Relaxed structures: Hg0.125Mg0.875Se/Hg0.25Mg0.75Se on Hg0.25Mg0.75Se(001)

Each layer is strained to the substrate's lattice, and an alloy is one quasirandom cell.

Bulk Hg0.125Mg0.875Se, strained in its (001) plane (2 Hg, 14 Mg and 16 Se atoms), relaxed in r2SCAN+rVV10:
32
Lattice="8.4726 0 0 0 8.4726 0 0 0 11.8307" pbc="T T T"
Mg 4.226 -0.001 0.704
Mg 4.214 4.239 0.715
Hg 0.021 8.456 0.71
Mg 0.002 4.227 0.757
Se 2.117 4.228 2.216
Se 6.337 4.323 2.167
Se 6.293 8.414 2.218
Se 2.194 8.46 2.269
Mg 2.116 2.12 3.69
Hg 6.34 2.147 3.718
Mg 2.118 6.329 3.704
Mg 6.354 6.354 3.744
Se 0.067 2.12 5.236
Se 0.007 6.354 5.186
Se 4.228 6.358 5.19
Se 4.152 2.125 5.251
Mg 0 4.248 6.674
Mg 4.234 4.257 6.667
Mg 0 8.462 6.672
Mg 4.233 8.463 6.673
Se 6.354 0 8.135
Se 2.123 4.242 8.132
Se 6.349 4.237 8.126
Se 2.117 8.47 8.143
Mg 2.138 2.123 9.594
Mg 6.351 2.12 9.601
Mg 2.139 6.353 9.595
Mg 6.349 6.353 9.598
Se 0.009 2.187 11.032
Se 0.01 6.262 11.019
Se 4.241 2.121 11.082
Se 4.238 6.355 11.074

A superlattice of the two layers (11 Hg, 37 Mg and 48 Se atoms), relaxed in r2SCAN:
96
Lattice="8.4726 0 0 0 8.4726 0 0 0 35.6891" pbc="T T T"
Hg 0.003 8.454 0.747
Mg 4.225 8.471 0.741
Mg 0.014 4.228 0.791
Mg 4.231 4.238 0.781
Se 2.122 4.236 2.249
Se 6.359 4.32 2.216
Se 6.277 8.406 2.271
Se 2.186 8.466 2.292
Mg 2.112 2.126 3.714
Mg 2.119 6.34 3.735
Hg 6.339 2.141 3.759
Mg 6.353 6.346 3.78
Se 0.01 6.354 5.21
Se 4.225 6.351 5.217
Se 0.075 2.121 5.268
Se 4.139 2.123 5.281
Mg 0.003 4.252 6.691
Mg 4.227 4.253 6.689
Mg 0.001 8.459 6.687
Mg 4.226 8.457 6.687
Se 2.119 4.244 8.146
Se 6.347 4.237 8.133
Se 6.35 8.471 8.139
Se 2.113 8.469 8.151
Mg 2.129 2.122 9.591
Mg 6.339 2.12 9.595
Mg 2.129 6.356 9.595
Mg 6.337 6.353 9.596
Se 0 2.19 11.022
Se 0.003 6.27 11.01
Se 4.231 2.12 11.071
Se 4.227 6.363 11.063
Mg 4.216 0.003 12.523
Mg 4.207 4.244 12.517
Hg 0.021 8.461 12.54
Mg 0.013 4.235 12.567
Se 6.33 4.332 13.944
Se 2.127 4.237 14.027
Se 6.279 8.417 14.034
Se 2.197 8.465 14.106
Mg 2.13 2.136 15.507
Hg 6.309 2.167 15.507
Mg 2.14 6.328 15.529
Mg 6.33 6.343 15.528
Se 8.463 6.264 16.937
Se 0.047 2.201 16.996
Se 4.242 6.34 17.021
Se 4.151 2.134 17.087
Mg 4.259 4.253 18.521
Mg 8.442 4.253 18.527
Mg 4.255 8.456 18.476
Hg 8.425 8.455 18.475
Se 2.114 4.247 19.92
Se 6.352 4.234 20.011
Se 2.17 8.464 19.962
Se 6.271 0 20.056
Hg 2.128 2.129 21.545
Mg 6.358 2.129 21.491
Mg 6.36 6.341 21.481
Hg 2.131 6.344 21.567
Se 8.385 6.354 23.047
Se 4.327 2.122 23.065
Se 8.395 2.119 23.055
Se 4.342 6.352 23.057
Mg 4.262 4.24 24.495
Mg 8.451 4.24 24.496
Mg 4.263 8.47 24.496
Mg 8.455 8.47 24.495
Se 2.125 4.324 25.897
Se 2.123 8.398 25.909
Se 6.353 4.236 25.979
Se 6.359 8.466 25.984
Hg 2.148 2.129 27.434
Mg 6.349 2.116 27.412
Mg 6.341 6.35 27.434
Mg 2.131 6.357 27.467
Se 8.403 2.188 28.929
Se 8.459 6.273 28.875
Se 4.249 6.354 28.926
Se 4.331 2.112 28.984
Mg 4.286 4.248 30.401
Mg 8.442 4.249 30.447
Mg 4.266 8.453 30.402
Hg 8.408 8.454 30.423
Se 2.143 4.229 31.787
Se 2.172 -0.001 31.872
Se 6.349 4.237 31.937
Se 6.257 8.458 32.019
Mg 6.339 2.134 33.419
Hg 2.162 6.324 33.441
Mg 6.34 6.324 33.431
Hg 2.155 2.141 33.453
Se 8.411 2.187 34.934
Se 8.424 6.259 34.92
Se 4.324 2.132 35.015
Se 4.317 6.341 35.009
